Relaxed point defects in BaSn3O4 (P-62c)

Each is one defect in a periodic cell, named by the atoms that it adds and removes. Nearby atoms may have rearranged, and its site needn't be the most stable one. Unless it was free, the lattice is the bulk crystal's, which may come from another functional.

O in place of one Ba atom (Ba5O25Sn18, charge +1, atomic moments summing to 0.8 μB), loosely relaxed in r2SCAN:
48
Lattice="7.7064 0 -6.069 -3.8532 6.6739 -6.069 3.8532 6.6739 6.069" pbc="T T T"
Sn 1.857 5.581 -7.576
Sn 3.689 9.086 -7.62
Sn 6.045 5.461 -7.209
O 6.103 2.739 -6.18
O 2.418 4.256 -6.073
O -0.977 6.522 -6.128
O 6.971 6.864 -6.077
O 2.295 9.309 -6.047
O 6.28 11.063 -6.047
Sn 5.919 1.483 -4.56
O 8.543 2.176 -4.573
O 3.867 2.302 -4.577
Sn 3.829 4.43 -4.562
Sn 6.009 7.835 -4.55
Sn 1.806 7.966 -4.579
O 7.764 9.14 -4.594
Ba 3.85 11.178 -4.614
Sn 7.633 11.257 -4.563
Ba 0.124 4.335 -4.531
Sn -1.899 7.172 -4.51
O -0.321 8.674 -4.496
O 2.449 4.239 -3.054
O 2.304 9.281 -3.072
O 6.971 6.911 -2.996
O 6.351 11.003 -3.026
O 6.047 2.706 -2.911
O -1.028 6.465 -2.905
Sn 5.98 5.662 -1.729
Sn 2.016 12.151 -1.661
Ba 3.82 2.208 -1.586
Sn 1.909 5.6 -1.57
Sn 3.743 8.987 -1.589
O 3.895 11.13 -1.64
O 0.145 4.458 -1.463
Sn 9.509 5.681 -1.493
Ba 0.014 9.005 -1.483
Ba 7.686 9.031 -1.512
Sn -0.105 2.34 -1.447
O 7.725 4.531 -1.439
O 2.799 4.328 -0.194
O 6.684 6.662 -0.032
O 2.413 9.304 -0.031
Sn 2.283 3.593 1.496
Sn 5.896 7.824 1.459
Sn 1.898 7.984 1.521
O 6.734 6.66 2.951
O 2.418 9.328 3.03
O 2.615 4.337 3.224

O in place of one Ba atom (Ba5O25Sn18, charge -1, atomic moments summing to 0.8 μB), loosely relaxed in r2SCAN:
48
Lattice="7.7064 0 -6.069 -3.8532 6.6739 -6.069 3.8532 6.6739 6.069" pbc="T T T"
Sn 3.65 8.904 -7.742
Sn 1.844 5.425 -7.647
Sn 5.947 5.468 -7.548
O 6.831 6.716 -6.204
O 6.035 2.639 -6.149
O 2.331 4.11 -6.131
O -0.949 6.587 -6.124
O 2.35 9.153 -6.13
O 6.201 10.855 -6.112
Sn 5.71 1.272 -4.65
O 3.743 2.179 -4.628
Sn 3.752 4.324 -4.62
Ba 0.002 4.411 -4.556
Sn 5.922 7.632 -4.629
Sn -1.867 7.678 -4.598
Sn 1.87 7.814 -4.636
O -0.035 8.804 -4.598
O 7.666 8.885 -4.63
Sn 7.62 11.015 -4.587
Ba 3.796 11.062 -4.615
O 2.382 4.146 -3.095
O -0.971 6.589 -3.085
O 2.374 9.136 -3.111
O 6.199 10.803 -3.116
O 5.994 2.474 -2.999
O 6.803 6.719 -3.029
O 9.731 7.042 -1.771
O -0.003 4.361 -1.665
Sn 9.481 5.154 -1.686
Sn 5.842 5.542 -1.681
Ba 3.742 2.148 -1.597
Ba 0.039 8.788 -1.572
Ba 7.636 8.836 -1.576
Sn 3.748 8.929 -1.565
O 3.819 11.073 -1.626
Sn 1.993 12.176 -1.56
Sn -0.306 2.18 -1.525
O 7.635 4.388 -1.512
Sn 1.829 5.38 -1.49
O 2.512 4.011 -0.147
O 6.685 6.563 -0.051
O 2.355 9.208 -0.079
Sn 3.772 4.272 1.416
Sn 5.818 7.666 1.455
Sn 1.887 7.856 1.501
O 2.342 9.322 2.9
O 2.496 3.956 3.02
O 6.726 6.585 2.965

O in place of one Ba atom (Ba5O25Sn18, charge -3, atomic moments summing to 0.7 μB), loosely relaxed in r2SCAN:
48
Lattice="7.7064 0 -6.069 -3.8532 6.6739 -6.069 3.8532 6.6739 6.069" pbc="T T T"
Sn 3.724 8.981 -7.765
Sn 1.891 5.409 -7.646
Sn 5.895 5.465 -7.569
O 6.025 2.526 -6.216
O 6.726 6.747 -6.213
O 2.329 4.092 -6.119
O -0.956 6.622 -6.127
O 2.383 9.174 -6.146
O 6.207 10.465 -6.047
Sn 5.719 1.262 -4.642
O 3.767 2.168 -4.605
Sn 3.76 4.322 -4.604
Ba 0.01 4.462 -4.567
Sn -1.877 7.724 -4.595
Sn 5.842 7.692 -4.628
Sn 1.9 7.859 -4.638
O -0.015 8.825 -4.593
Sn 7.639 10.884 -4.595
Ba 3.83 11.085 -4.626
O 7.71 8.766 -4.484
O 2.374 4.117 -3.072
O -0.996 6.592 -3.102
O 2.393 9.192 -3.133
O 6.221 10.752 -3.079
O 6.041 2.513 -3.03
O 6.607 6.721 -3.004
O 9.668 7.107 -2.3
Sn -0.283 2.141 -1.615
Ba 3.77 2.174 -1.586
O -0.036 4.379 -1.629
Sn 5.846 5.463 -1.633
Ba 0.031 8.75 -1.573
Ba 7.619 8.769 -1.597
O 3.835 11.114 -1.635
Sn 1.982 12.202 -1.56
O 7.705 4.429 -1.487
Sn 9.635 5.249 -1.487
Sn 1.797 5.357 -1.466
Sn 3.717 8.974 -1.532
O 2.479 3.993 -0.112
O 2.295 9.309 -0.105
O 6.664 6.577 -0.034
Sn 3.714 4.311 1.483
Sn 5.804 7.704 1.46
Sn 1.944 7.805 1.556
O 2.426 9.411 2.801
O 6.717 6.613 2.967
O 2.493 3.99 3.11

O in place of one Sn atom (Ba6O25Sn17, charge -2), loosely relaxed in r2SCAN:
48
Lattice="7.7064 0 -6.069 -3.8532 6.6739 -6.069 3.8532 6.6739 6.069" pbc="T T T"
O 2.145 7.13 -7.77
Sn 3.579 8.723 -7.6
Sn 1.467 5.342 -7.447
Sn 5.838 5.583 -7.433
O -0.204 6.228 -6.448
O 6.101 2.526 -5.999
O 2.178 4.195 -5.967
O 2.425 9.274 -5.973
O 6.209 10.871 -6.009
O 6.727 6.696 -5.891
Sn 1.718 7.874 -4.571
O -0.017 8.977 -4.633
Ba 3.814 11.084 -4.638
O 3.701 2.294 -4.463
Sn 7.57 11.165 -4.484
Sn 5.593 1.263 -4.425
Sn 3.607 4.438 -4.423
Ba 7.701 4.487 -4.431
Sn 5.83 7.839 -4.449
O 7.625 9.017 -4.38
Ba -0.171 4.574 -4.316
O 6.2 2.725 -3.092
O 2.221 4.162 -2.924
O 6.73 6.755 -2.948
O 2.124 9.027 -2.905
O 6.204 10.997 -2.919
O -0.819 6.536 -2.77
O 3.713 10.847 -1.905
Ba -0.289 8.809 -1.693
O 7.687 4.535 -1.478
Sn 9.546 5.513 -1.472
Sn 5.869 5.581 -1.471
Sn 3.552 8.772 -1.484
Sn 2.075 12.168 -1.516
Sn -0.172 2.267 -1.371
Sn 1.749 5.502 -1.4
Ba 7.63 9.003 -1.429
Ba 3.756 2.179 -1.332
O -0.06 4.376 -1.236
O 6.721 6.748 0.033
O 2.344 4.207 0.092
O 2.3 9.316 0.088
Sn 3.791 4.358 1.547
Sn 5.782 7.742 1.579
Sn 1.777 7.972 1.576
O 6.752 6.616 3.009
O 2.372 4.222 3.072
O 2.336 9.23 3.147

O in place of one Sn atom (Ba6O25Sn17, charge -4), loosely relaxed in r2SCAN:
48
Lattice="7.7064 0 -6.069 -3.8532 6.6739 -6.069 3.8532 6.6739 6.069" pbc="T T T"
Sn 1.801 5.542 -7.556
Sn 3.769 8.946 -7.631
Sn 6.036 5.468 -7.54
O -0.206 6.478 -6.38
O 5.795 2.507 -6.272
O 2.297 4.164 -6.065
O 2.462 9.235 -6.079
O 6.291 10.777 -6.09
O 6.833 6.598 -5.971
O 7.975 1.813 -5.142
Sn 6.024 1.237 -4.609
Sn 5.915 7.72 -4.554
Sn 1.815 7.871 -4.613
O 0.131 9.019 -4.558
Sn 7.685 11.041 -4.554
Sn 3.712 4.336 -4.531
Ba 7.929 4.326 -4.496
Ba -0.028 4.511 -4.5
O 7.697 8.886 -4.546
Ba 3.915 11.119 -4.537
O 3.721 2.269 -4.411
O 6.267 10.832 -3.076
O 6.155 2.594 -2.963
O 2.278 4.245 -3.012
O 6.79 6.664 -3.006
O 2.393 9.11 -3.027
O -0.374 6.399 -2.728
O 3.902 10.975 -1.758
Ba -0.066 8.809 -1.707
Ba 7.572 8.93 -1.56
O 7.775 4.446 -1.523
Sn 1.793 5.541 -1.475
Sn 5.926 5.536 -1.515
Sn 9.664 5.49 -1.466
Sn 3.753 8.883 -1.523
Ba 3.764 2.237 -1.435
Sn 2.208 12.272 -1.447
Sn -0.112 2.141 -1.21
O 0.075 4.282 -1.138
O 2.556 4.25 0.019
O 6.796 6.664 -0.015
O 2.36 9.238 -0.037
Sn 3.94 4.398 1.525
Sn 5.876 7.736 1.528
Sn 1.931 7.969 1.571
O 6.793 6.588 2.961
O 2.342 9.356 3.007
O 2.527 4.232 3.069

O in place of one Sn atom (Ba6O25Sn17, charge -3, atomic moments summing to 0.7 μB), loosely relaxed in r2SCAN:
48
Lattice="7.7064 0 -6.069 -3.8532 6.6739 -6.069 3.8532 6.6739 6.069" pbc="T T T"
Sn 6.046 5.558 -7.567
Sn 3.8 8.94 -7.631
Sn 1.808 5.554 -7.54
O -0.179 6.486 -6.363
O 5.69 2.62 -6.23
O 2.314 4.16 -6.053
O 2.458 9.206 -6.111
O 6.318 10.792 -6.082
O 6.882 6.616 -5.975
O 7.95 1.719 -5.384
Sn 5.899 1.247 -4.628
Sn 5.931 7.709 -4.551
Sn 1.811 7.863 -4.608
O 0.141 9.04 -4.555
Sn 3.727 4.34 -4.52
Ba 7.916 4.321 -4.506
Ba -0.004 4.506 -4.51
O 7.722 8.889 -4.475
Ba 3.908 11.091 -4.523
Sn 7.687 11.05 -4.537
O 3.747 2.254 -4.362
O 6.248 10.849 -3.08
O 6.252 2.588 -3.037
O 2.278 4.22 -3.008
O 6.798 6.63 -3.011
O 2.41 9.115 -3.027
O -0.297 6.424 -2.728
Ba -0.029 8.852 -1.715
O 3.904 10.969 -1.706
Ba 7.491 8.93 -1.563
O 7.787 4.442 -1.494
Sn 1.809 5.55 -1.497
Sn 5.934 5.518 -1.504
Sn 9.662 5.488 -1.466
Sn 3.749 8.874 -1.509
Ba 3.788 2.245 -1.398
Sn 2.232 12.273 -1.421
Sn -0.312 2.235 -1.24
O 0.051 4.282 -1.179
O 2.522 4.243 0.021
O 6.786 6.681 -0.011
O 2.364 9.215 -0.005
Sn 3.914 4.42 1.518
Sn 1.909 7.905 1.54
Sn 5.886 7.723 1.56
O 6.813 6.577 2.982
O 2.504 4.232 3.064
O 2.425 9.237 3.056

Ba in place of one O atom (Ba7O23Sn18, charge +2), loosely relaxed in r2SCAN:
48
Lattice="7.7064 0 -6.069 -3.8532 6.6739 -6.069 3.8532 6.6739 6.069" pbc="T T T"
Sn 1.868 5.506 -7.596
Sn 5.859 5.586 -7.582
Sn 3.754 8.918 -7.63
O 6.221 2.537 -6.109
O 2.378 4.15 -6.113
O 6.73 6.692 -6.063
O 6.289 10.807 -6.059
O -1.136 6.865 -6.028
O 2.38 9.026 -6.023
Sn 5.682 1.182 -4.631
O 3.821 2.254 -4.609
Sn 3.808 4.397 -4.641
Ba 7.682 4.398 -4.568
Ba 0.053 4.495 -4.568
Sn -2.715 7.07 -4.593
Sn 2.823 7.525 -4.569
Ba -0.055 8.784 -4.571
Ba 3.805 11.16 -4.574
Sn 5.88 7.725 -4.485
O 7.719 8.873 -4.509
Sn 7.594 11.011 -4.486
O 6.217 2.493 -3.078
O 2.426 4.183 -3.069
O 6.793 6.585 -3.062
O -1.157 6.775 -3.141
O 2.424 9.043 -3.123
O 6.172 10.836 -3.043
Ba 3.847 2.272 -1.825
Sn 1.987 12.335 -1.557
Sn -0.053 2.342 -1.523
O 7.72 4.392 -1.49
O 0.023 4.502 -1.524
Sn 9.606 5.443 -1.509
Sn 1.933 5.5 -1.548
Sn 5.891 5.541 -1.518
Ba 7.698 8.896 -1.516
Sn 3.804 9.017 -1.526
O 3.79 11.19 -1.479
Ba 0.002 8.893 -1.238
O 6.78 6.689 -0.04
O 2.398 9.198 0.005
O 2.558 4.264 0.063
Sn 5.843 7.811 1.429
Sn 3.644 5.351 1.523
Sn 1.945 7.921 1.549
O 2.575 4.214 2.963
O 6.731 6.734 2.992
O 2.429 9.241 3.017

Ba in place of one O atom (Ba7O23Sn18, charge +4), relaxed in r2SCAN:
48
Lattice="7.7064 0 -6.069 -3.8532 6.6739 -6.069 3.8532 6.6739 6.069" pbc="T T T"
Sn 1.844 5.475 -7.608
Sn 5.916 5.594 -7.57
Sn 3.74 8.928 -7.618
O 6.245 2.544 -6.104
O 2.365 4.165 -6.1
O 6.813 6.695 -6.046
O -1.106 6.789 -5.991
O 2.367 9.002 -5.99
O 6.233 10.783 -6.049
Sn 5.717 1.173 -4.65
O 3.84 2.228 -4.619
Sn 3.814 4.382 -4.639
Ba 7.648 4.37 -4.562
Ba 0.073 4.47 -4.563
Ba 0.004 8.906 -4.63
Ba 3.791 11.202 -4.562
Sn -2.613 7.004 -4.532
Sn 2.971 7.607 -4.531
Sn 5.959 7.705 -4.505
O 7.701 8.908 -4.535
Sn 7.529 11.024 -4.503
O 6.235 2.468 -3.084
O 2.429 4.173 -3.08
O -1.062 6.792 -3.124
O 2.349 9.047 -3.126
O 6.846 6.65 -3.042
O 6.178 10.778 -3.037
Ba 3.837 2.225 -1.891
Sn -0.066 2.339 -1.544
O 7.695 4.386 -1.527
O 0.039 4.49 -1.52
Sn 9.565 5.424 -1.507
Sn 1.942 5.462 -1.545
Sn 5.888 5.562 -1.54
Ba 7.692 8.91 -1.473
Sn 3.757 9.025 -1.505
O 3.78 11.159 -1.531
Sn 1.983 12.316 -1.546
Ba -0.007 8.909 -1.289
O 6.765 6.658 -0.027
O 2.35 9.236 0.015
O 2.567 4.227 0.077
Sn 5.837 7.805 1.424
Sn 3.481 5.442 1.537
Sn 1.909 7.996 1.561
O 2.555 4.185 2.953
O 6.703 6.704 2.983
O 2.37 9.296 3.023

Ba in place of one O atom (Ba7O23Sn18, charge -2), loosely relaxed in r2SCAN:
48
Lattice="7.7064 0 -6.069 -3.8532 6.6739 -6.069 3.8532 6.6739 6.069" pbc="T T T"
Sn 2.911 6.048 -8.078
Sn 3.907 9.065 -7.662
Sn 5.839 5.313 -7.602
Ba 0.322 6.64 -6.251
O 2.268 4.575 -6.192
O 6.701 6.516 -6.133
O 2.592 9.335 -6.092
O 6.389 10.722 -6.138
O 6.291 2.427 -6.02
Sn 3.665 4.647 -4.737
Sn 7.857 10.842 -4.68
Ba 7.802 4.336 -4.594
Sn 5.825 7.629 -4.597
Sn 5.656 1.197 -4.477
O 3.742 2.383 -4.533
Sn -2.637 7.24 -4.46
O 7.636 8.692 -4.533
O 0.372 8.974 -4.547
Ba 4.106 11.349 -4.508
Sn 2.347 8.201 -4.385
Ba -0.163 3.922 -4.242
O -1.1 6.4 -3.15
O 2.341 4.401 -3.133
O 6.477 10.944 -3.119
O 6.247 2.67 -3.045
O 6.773 6.633 -3.046
O 2.691 9.616 -2.986
Ba 3.921 2.817 -1.78
Ba -0.139 8.698 -1.768
Sn 1.532 12.125 -1.673
O 0.074 4.284 -1.471
O 7.808 4.564 -1.465
Sn 9.764 5.465 -1.53
Sn 1.749 5.566 -1.494
Sn 5.963 5.599 -1.474
Ba 7.626 8.974 -1.497
Sn -0.022 2.005 -1.396
Sn 3.811 9.224 -1.294
O 3.257 11.193 -0.843
O 2.52 4.252 -0.073
O 6.765 6.757 0.05
O 2.275 8.799 0.021
Sn 3.904 4.387 1.554
Sn 1.73 7.557 1.559
Sn 5.866 7.775 1.621
O 2.393 4.114 2.976
O 2.361 8.794 3.136
O 6.733 6.691 3.221

Ba in place of one O atom (Ba7O23Sn18, charge +3, atomic moments summing to 0.5 μB), loosely relaxed in r2SCAN:
48
Lattice="7.7064 0 -6.069 -3.8532 6.6739 -6.069 3.8532 6.6739 6.069" pbc="T T T"
Sn 1.852 5.494 -7.601
Sn 5.894 5.587 -7.568
Sn 3.75 8.921 -7.623
O 6.241 2.542 -6.107
O 2.366 4.153 -6.11
O 6.251 10.808 -6.052
O 6.772 6.688 -6.045
O -1.135 6.817 -5.999
O 2.391 9.004 -5.999
Sn 5.703 1.174 -4.649
O 3.833 2.237 -4.62
Sn 3.807 4.386 -4.645
Ba 7.667 4.386 -4.565
Ba 0.069 4.484 -4.566
Ba -0.017 8.839 -4.609
Ba 3.796 11.186 -4.57
Sn -2.667 7.032 -4.539
Sn 2.883 7.544 -4.533
Sn 5.914 7.728 -4.499
O 7.713 8.897 -4.531
Sn 7.559 11.023 -4.497
O 6.227 2.472 -3.084
O 2.435 4.173 -3.071
O 6.813 6.631 -3.051
O -1.106 6.789 -3.123
O 2.372 9.041 -3.118
O 6.18 10.808 -3.035
Ba 3.849 2.242 -1.863
Sn 1.979 12.327 -1.552
Sn -0.057 2.342 -1.539
O 7.702 4.387 -1.527
O 0.039 4.497 -1.527
Sn 9.576 5.439 -1.512
Sn 1.947 5.486 -1.545
Sn 5.888 5.554 -1.535
Ba 7.696 8.899 -1.5
Sn 3.778 9.021 -1.516
O 3.782 11.176 -1.52
Ba -0.006 8.902 -1.274
O 6.771 6.668 -0.034
O 2.381 9.224 0.012
O 2.568 4.252 0.073
Sn 5.839 7.808 1.422
Sn 3.564 5.403 1.545
Sn 1.929 7.958 1.551
O 2.566 4.194 2.964
O 6.714 6.724 2.99
O 2.398 9.269 3.02

Ba in place of one O atom (Ba7O23Sn18, charge +1, atomic moments summing to 0.5 μB), loosely relaxed in r2SCAN:
48
Lattice="7.7064 0 -6.069 -3.8532 6.6739 -6.069 3.8532 6.6739 6.069" pbc="T T T"
Sn 1.846 5.5 -7.603
Sn 5.872 5.58 -7.573
Sn 3.77 8.942 -7.629
O 6.236 2.539 -6.11
O 2.397 4.165 -6.122
O 6.286 10.858 -6.077
O 6.704 6.698 -6.048
O -1.198 6.803 -5.99
O 2.412 8.998 -6.026
Sn 5.695 1.176 -4.645
O 3.83 2.245 -4.61
Sn 3.837 4.39 -4.648
Ba 7.725 4.445 -4.556
Ba 0.013 4.486 -4.571
Sn 2.759 7.463 -4.572
Ba -0.092 8.826 -4.568
Ba 3.799 11.133 -4.571
Sn -2.73 7.181 -4.489
Sn 5.838 7.775 -4.504
O 7.69 8.9 -4.521
Sn 7.63 11.035 -4.518
O 6.23 2.487 -3.08
O 2.445 4.185 -3.082
O -1.137 6.79 -3.092
O 2.381 8.981 -3.099
O 6.209 10.87 -3.059
O 6.714 6.641 -3.05
Ba 3.86 2.247 -1.845
Sn -0.032 2.335 -1.516
O 7.715 4.424 -1.534
O 0.044 4.5 -1.506
Sn 1.966 5.48 -1.54
Sn 9.618 5.481 -1.543
Sn 5.869 5.56 -1.514
Ba 7.695 8.904 -1.538
Sn 3.781 8.973 -1.527
O 3.779 11.152 -1.504
Sn 1.967 12.314 -1.538
Ba 0.015 8.9 -1.217
O 2.622 4.222 0.024
O 6.759 6.692 -0.032
O 2.409 9.125 0.019
Sn 5.827 7.826 1.442
Sn 3.758 5.336 1.471
Sn 1.903 7.858 1.585
O 2.581 4.264 2.933
O 6.711 6.722 3.004
O 2.461 9.212 3.015

Ba in place of one O atom (Ba7O23Sn18, charge -1, atomic moments summing to 0.5 μB), loosely relaxed in r2SCAN:
48
Lattice="7.7064 0 -6.069 -3.8532 6.6739 -6.069 3.8532 6.6739 6.069" pbc="T T T"
Sn 3.825 6.526 -9.49
Sn 3.841 9.041 -7.588
Sn 5.89 5.458 -7.53
Ba 1.521 5.968 -7.311
O 2.305 8.825 -6.236
O 6 2.635 -6.053
O 6.199 10.706 -6.121
O 6.715 6.626 -6.047
O 2.279 4.076 -5.885
Sn -1.724 7.591 -4.934
Sn 7.825 10.752 -4.87
Sn 5.571 1.446 -4.46
Sn 3.659 4.482 -4.478
Ba 7.726 4.463 -4.492
Sn 5.757 7.65 -4.504
Sn 1.827 7.88 -4.451
Ba -0.093 4.23 -4.424
O 7.577 8.698 -4.357
O 0.154 9.13 -4.43
Ba 3.956 11.082 -4.447
O 3.726 2.311 -4.258
O 6.423 11.172 -3.241
O -0.945 6.547 -3.075
O 6.213 2.789 -2.996
O 6.671 6.591 -2.966
O 2.507 9.168 -3.034
O 2.305 4.273 -2.92
Ba -0.153 8.808 -1.659
Ba 7.489 9.096 -1.513
Sn -0.197 2.188 -1.353
Ba 3.77 2.603 -1.425
O -0.017 4.354 -1.389
Sn 9.56 5.501 -1.416
Sn 1.752 5.582 -1.435
Sn 3.701 8.919 -1.371
Sn 1.766 12.181 -1.411
O 7.639 4.541 -1.268
Sn 5.852 5.647 -1.338
O 3.483 10.987 -1.166
O 2.412 4.34 0.082
O 6.805 6.817 0.117
O 2.231 8.817 0.054
Sn 3.782 4.557 1.68
Sn 1.752 7.68 1.686
Sn 5.873 7.685 1.746
O 2.277 4.239 3.07
O 2.351 9.097 3.113
O 6.911 6.603 3.236

Sn in place of one O atom (Ba6O23Sn19, charge +2), relaxed in r2SCAN:
48
Lattice="7.7064 0 -6.069 -3.8532 6.6739 -6.069 3.8532 6.6739 6.069" pbc="T T T"
Sn 3.752 8.899 -7.682
Sn 1.962 5.49 -7.59
Sn 5.861 5.727 -7.604
O 6.157 2.642 -6.075
O 2.403 4.167 -6.075
O 2.522 9.191 -6.076
O 6.354 10.696 -6.091
O 6.754 6.684 -6.014
Sn -3.111 6.804 -5.969
O 0.156 8.932 -4.784
Ba 4.008 11.09 -4.675
Sn 5.666 1.212 -4.583
O 3.776 2.249 -4.569
Ba 0.036 4.479 -4.558
Ba 7.577 4.53 -4.567
Sn 2.022 7.894 -4.559
Sn 3.77 4.38 -4.539
Sn 5.904 7.789 -4.491
O 7.807 8.84 -4.498
Sn 7.717 10.946 -4.52
Sn -1.693 8.351 -4.065
O 6.167 2.53 -3.054
O 2.37 4.136 -3.006
O 6.784 6.646 -3.012
O 2.493 9.223 -3.019
O 6.325 10.835 -3.036
O -0.821 6.939 -2.915
Sn 2.072 11.942 -1.903
Ba 3.833 2.219 -1.574
O 7.763 4.361 -1.57
O -0.028 4.57 -1.562
Sn 9.698 5.228 -1.629
Sn -0.108 2.481 -1.472
Sn 1.927 5.481 -1.5
Sn 5.921 5.532 -1.502
Sn 3.912 8.948 -1.509
Ba 7.703 8.877 -1.493
O 3.934 11.121 -1.465
Ba 0.257 8.82 -1.307
O 2.322 4.128 0.032
O 6.834 6.637 -0.021
O 2.552 9.175 0.056
Sn 3.831 4.411 1.427
Sn 5.884 7.712 1.474
Sn 2.043 7.84 1.578
O 2.467 3.691 2.946
O 6.86 6.61 2.961
O 2.455 9.241 3.035

Sn in place of one O atom (Ba6O23Sn19, charge +4), loosely relaxed in r2SCAN:
48
Lattice="7.7064 0 -6.069 -3.8532 6.6739 -6.069 3.8532 6.6739 6.069" pbc="T T T"
Sn 1.896 5.462 -7.58
Sn 3.806 8.935 -7.606
Sn 5.917 5.474 -7.511
O 6.284 2.524 -6.096
O 2.428 4.16 -6.059
O 2.395 9.129 -6.059
O 6.263 10.801 -6.068
O -1.092 6.565 -6.035
O 6.787 6.657 -6.026
Sn 5.788 1.174 -4.629
O 3.928 2.235 -4.558
Ba 0.117 4.43 -4.577
Sn 3.839 4.386 -4.567
O 7.683 8.916 -4.552
Sn -0.762 9.346 -4.588
Ba 7.576 4.443 -4.53
Sn -2.428 6.97 -4.533
Sn 2.385 7.749 -4.548
Sn 5.852 7.696 -4.514
Sn 7.572 11.03 -4.532
Ba 3.835 11.134 -4.537
O 6.303 2.463 -3.077
O -1.046 6.553 -3.066
O 2.472 4.118 -3.013
O 6.821 6.68 -3.033
O 2.335 9.145 -3.05
O 6.247 10.813 -3.041
Ba 3.983 2.131 -1.721
O 7.738 4.407 -1.575
Sn 2.036 12.199 -1.61
Sn -0.035 2.281 -1.534
Sn 1.944 5.429 -1.543
Sn 9.57 5.437 -1.482
Sn 5.929 5.601 -1.49
Ba 7.702 8.932 -1.48
Sn 3.771 8.969 -1.507
O 3.865 11.092 -1.538
O 0.093 4.414 -1.43
Ba 0.031 8.797 -1.388
O 6.902 6.659 -0.001
O 2.356 9.217 0.01
O 2.629 4.238 0.168
Sn 5.976 7.807 1.47
Sn 3.605 5.599 1.605
Sn 1.864 8.004 1.56
O 2.559 4.15 2.895
O 6.818 6.67 3.001
O 2.385 9.272 3.042

Sn in place of one O atom (Ba6O23Sn19, charge -2), relaxed in r2SCAN:
48
Lattice="7.7064 0 -6.069 -3.8532 6.6739 -6.069 3.8532 6.6739 6.069" pbc="T T T"
Sn 3.96 8.992 -7.688
Sn 1.882 5.481 -7.604
Sn 5.78 5.469 -7.514
O 6.252 2.499 -6.089
O 2.391 4.156 -6.097
O 6.734 6.644 -6.073
O 6.26 10.857 -6.076
O -1.248 6.386 -6.041
O 2.79 9.061 -6.039
Sn 5.772 1.165 -4.565
O 3.857 2.248 -4.592
Ba 7.727 4.446 -4.569
Ba -0.036 4.459 -4.573
Sn 3.779 4.451 -4.575
Sn -2.368 7.408 -4.566
Sn 2.439 7.581 -4.576
Sn -0.012 8.887 -4.6
Ba 3.86 11.057 -4.557
Sn 5.886 7.743 -4.518
O 7.718 8.86 -4.541
Sn 7.653 11.033 -4.535
O -1.22 6.413 -3.09
O 2.772 9.04 -3.089
O 6.293 2.507 -3.032
O 2.363 4.182 -3.043
O 6.796 6.65 -3.016
O 6.248 10.811 -3.033
Ba 3.851 2.24 -1.775
Sn 1.769 5.582 -1.617
Sn 1.968 12.086 -1.625
Sn -0.043 2.287 -1.522
O -0.049 4.425 -1.491
O 7.718 4.47 -1.498
Sn 5.877 5.547 -1.513
Ba 7.707 8.897 -1.461
O 3.881 11.086 -1.519
Sn 9.543 5.598 -1.439
Ba -0.005 8.89 -1.358
Sn 3.938 8.936 -1.437
O 2.326 4.49 -0.002
O 6.761 6.647 0
O 2.421 9.17 -0.017
Sn 3.725 5.004 1.497
Sn 5.832 7.747 1.504
Sn 1.92 7.868 1.53
O 2.295 4.528 2.973
O 6.746 6.636 3.035
O 2.4 9.198 3.039

Sn in place of one O atom (Ba6O23Sn19, charge +3, atomic moments summing to 0.6 μB), relaxed in r2SCAN:
48
Lattice="7.7064 0 -6.069 -3.8532 6.6739 -6.069 3.8532 6.6739 6.069" pbc="T T T"
Sn 3.753 8.907 -7.669
Sn 1.974 5.485 -7.562
Sn 5.837 5.7 -7.605
O 6.168 2.661 -6.075
O 2.422 4.143 -6.064
Sn -3.132 6.74 -6.071
O 2.506 9.239 -6.076
O 6.397 10.691 -6.112
O 6.706 6.687 -6.017
O 0.123 8.901 -4.79
Ba 4.086 11.123 -4.746
Sn 5.711 1.267 -4.583
Ba 7.59 4.562 -4.577
O 3.808 2.201 -4.517
Sn 3.783 4.363 -4.527
Ba 0.03 4.505 -4.53
Sn 5.872 7.785 -4.477
Sn 2.052 8.017 -4.495
O 7.795 8.828 -4.474
Sn 7.721 10.918 -4.492
Sn -1.746 8.342 -4.055
O 6.173 2.55 -3.039
O 2.366 4.132 -3.011
O 6.766 6.644 -3.016
O 2.466 9.517 -2.977
O 6.296 10.837 -3.029
O -0.862 6.902 -2.945
Sn 2.059 11.727 -2.062
Sn 9.73 5.203 -1.661
Ba 3.834 2.217 -1.576
O 7.792 4.375 -1.586
Sn -0.109 2.507 -1.483
O -0.018 4.58 -1.541
Sn 1.949 5.483 -1.509
Sn 5.929 5.528 -1.502
Ba 7.7 8.875 -1.497
Sn 3.913 9.003 -1.462
Ba 0.203 8.756 -1.27
O 3.921 11.165 -1.342
O 2.349 4.122 0.009
O 6.876 6.645 -0.044
O 2.521 9.181 0.069
Sn 3.823 4.384 1.417
Sn 5.902 7.665 1.47
Sn 2.045 7.847 1.595
O 2.469 3.678 2.945
O 6.849 6.47 2.905
O 2.452 9.268 3.032

Sn in place of one O atom (Ba6O23Sn19, charge +1, atomic moments summing to 0.7 μB), relaxed in r2SCAN:
48
Lattice="7.7064 0 -6.069 -3.8532 6.6739 -6.069 3.8532 6.6739 6.069" pbc="T T T"
Sn 1.946 5.47 -7.598
Sn 5.888 5.651 -7.573
Sn 3.773 8.918 -7.632
O 6.207 2.622 -6.07
O 2.405 4.151 -6.078
Sn -3.032 6.721 -6.064
O 2.431 9.207 -6.073
O 6.317 10.745 -6.075
O 6.809 6.664 -6.03
Ba 3.981 11.071 -4.693
Sn 5.71 1.2 -4.585
O 3.815 2.245 -4.588
Sn 3.784 4.372 -4.552
Ba 0.019 4.481 -4.556
Sn 1.96 7.887 -4.561
O 0.1 8.96 -4.608
Ba 7.686 4.497 -4.521
Sn 5.911 7.758 -4.526
O 7.784 8.851 -4.527
Sn 7.693 10.96 -4.531
Sn -1.794 8.231 -4.063
O 6.2 2.498 -3.036
O 2.389 4.126 -3.018
O 6.794 6.646 -3.028
O -0.842 6.794 -2.955
O 2.526 9.15 -3.023
O 6.314 10.81 -3.036
Sn 2.066 11.894 -2.021
Ba 3.852 2.23 -1.54
Sn -0.083 2.427 -1.486
O 7.743 4.376 -1.545
O 0.006 4.519 -1.549
Sn 9.65 5.438 -1.519
Sn 1.938 5.468 -1.503
Sn 5.902 5.534 -1.524
Sn 3.906 8.924 -1.49
Ba 7.72 8.858 -1.5
O 3.932 11.097 -1.478
Ba 0.163 8.879 -1.396
O 2.359 4.128 0.025
O 6.795 6.646 -0.031
O 2.49 9.178 0.021
Sn 3.843 4.454 1.469
Sn 5.899 7.733 1.481
Sn 2.002 7.853 1.551
O 6.9 6.635 2.95
O 2.529 4.126 3.041
O 2.463 9.238 3.024
